Relaxed surfaces of HfSe2I2 (C2/m)

Miller indices refer to the conventional cell with roughly a = 7.0 Å, b = 12.9 Å, c = 7.5 Å, beta = 111.4°. A slab's termination, or an adsorbate's site, needn't be the most stable one. Unless it was free, the lattice is the bulk crystal's, which may come from another functional.

A (001) slab (4 Hf, 8 I and 8 Se atoms), relaxed in r2SCAN+rVV10:
20
Lattice="7.2537 0 0 3.6269 6.3412 0 0 0 26.2935" pbc="T T F"
Se 4.538 0 7.498
I 6.968 2.614 7.923
I 3.341 3.728 7.923
Se 2.659 0 8.885
Hf 4.616 1.718 9.637
Hf 8.243 4.623 9.637
Se 6.574 0 10.402
I 2.259 2.614 11.335
I 5.886 3.727 11.335
Se 4.691 0 11.788
Se 1.914 0 14.506
I 4.346 2.614 14.958
I 7.973 3.727 14.958
Se 0.032 0 15.891
Hf 1.99 1.718 16.657
Hf 5.616 4.623 16.657
Se 3.947 0 17.408
I 6.892 2.614 18.37
I 3.265 3.728 18.37
Se 2.067 0 18.796

A (111) slab (6 Hf, 12 I and 12 Se atoms), relaxed in r2SCAN+rVV10:
30
Lattice="7.3051 0 0 -2.3961 11.0723 0 0 0 29.3158" pbc="T T F"
I 3.974 9.571 7.987
Se -0.891 6.188 8.922
Se 0.052 8.329 9.027
I 2.91 5.824 9.729
Hf 4.823 8.015 10.065
Hf 0.547 6.863 11.214
I 0.115 3.852 11.462
I 2.533 9.111 11.592
Se -1.051 8.904 12.233
Se 5.448 6.706 12.405
Se 2.747 1.305 12.959
Se 3.69 3.445 12.991
I 6.585 0.97 13.808
I 1.676 6.275 13.847
Hf 1.229 3.285 14.117
Hf 4.206 1.957 15.199
I 6.156 4.272 15.508
I 1.364 10.039 15.469
Se 1.746 1.797 16.325
Se 2.689 3.937 16.357
Se 4.897 9.608 16.91
Se 4.091 7.41 17.083
I 0.507 7.203 17.724
I 5.321 1.39 17.854
Hf 2.493 9.451 18.102
Hf -1.783 8.299 19.251
I 0.13 10.49 19.587
Se 2.988 7.985 20.289
Se 3.93 10.126 20.393
I -0.934 6.743 21.329

A (101) slab (12 Hf, 24 I and 24 Se atoms), relaxed in r2SCAN+rVV10:
60
Lattice="12.6824 0 0 0 12.1118 0 0 0 29.7055" pbc="T T F"
Se 0 0.984 7.707
Se 0 10.762 7.865
I 3.736 10.974 8.008
I 8.946 10.974 8.008
I 2.664 2.669 9.476
I 10.019 2.669 9.476
Hf 1.717 12.023 9.532
Hf 10.965 12.023 9.532
Se 6.341 3.794 9.909
Se 6.341 1.456 9.96
Se 0 10.621 11.219
Se 0 0.851 11.441
Hf 4.624 2.646 11.7
Hf 8.059 2.646 11.7
I 3.755 5.59 11.662
I 8.927 5.59 11.662
I 3.621 11.889 11.786
I 9.062 11.889 11.786
Se 0 4.527 12.022
Se 0 6.866 11.994
Se 6.341 1.458 13.489
Se 6.341 3.797 13.454
I 2.593 2.765 13.792
I 10.089 2.765 13.792
Hf 1.723 5.666 13.782
Hf 10.96 5.666 13.782
I 2.623 8.56 13.773
I 10.06 8.56 13.773
Se 6.341 9.789 14.14
Se 6.341 7.453 14.172
Se 0 6.815 15.534
Se 0 4.478 15.566
I 3.718 5.707 15.932
I 8.964 5.707 15.932
Hf 4.618 8.601 15.924
Hf 8.064 8.601 15.924
I 3.748 11.503 15.914
I 8.934 11.503 15.914
Se 0 0.698 16.216
Se 0 10.471 16.252
Se 6.341 7.402 17.711
Se 6.341 9.741 17.684
I 2.72 2.378 17.919
I 9.962 2.378 17.919
I 2.586 8.677 18.043
I 10.096 8.677 18.043
Hf 1.717 11.622 18.006
Hf 10.965 11.622 18.006
Se 6.341 1.304 18.264
Se 6.341 3.646 18.487
Se 0 0.7 19.746
Se 0 10.473 19.797
Hf 4.624 2.244 20.174
Hf 8.058 2.244 20.174
I 3.678 11.598 20.229
I 9.005 11.598 20.229
I 2.605 3.293 21.698
I 10.077 3.293 21.698
Se 6.341 3.506 21.84
Se 6.341 1.172 21.998
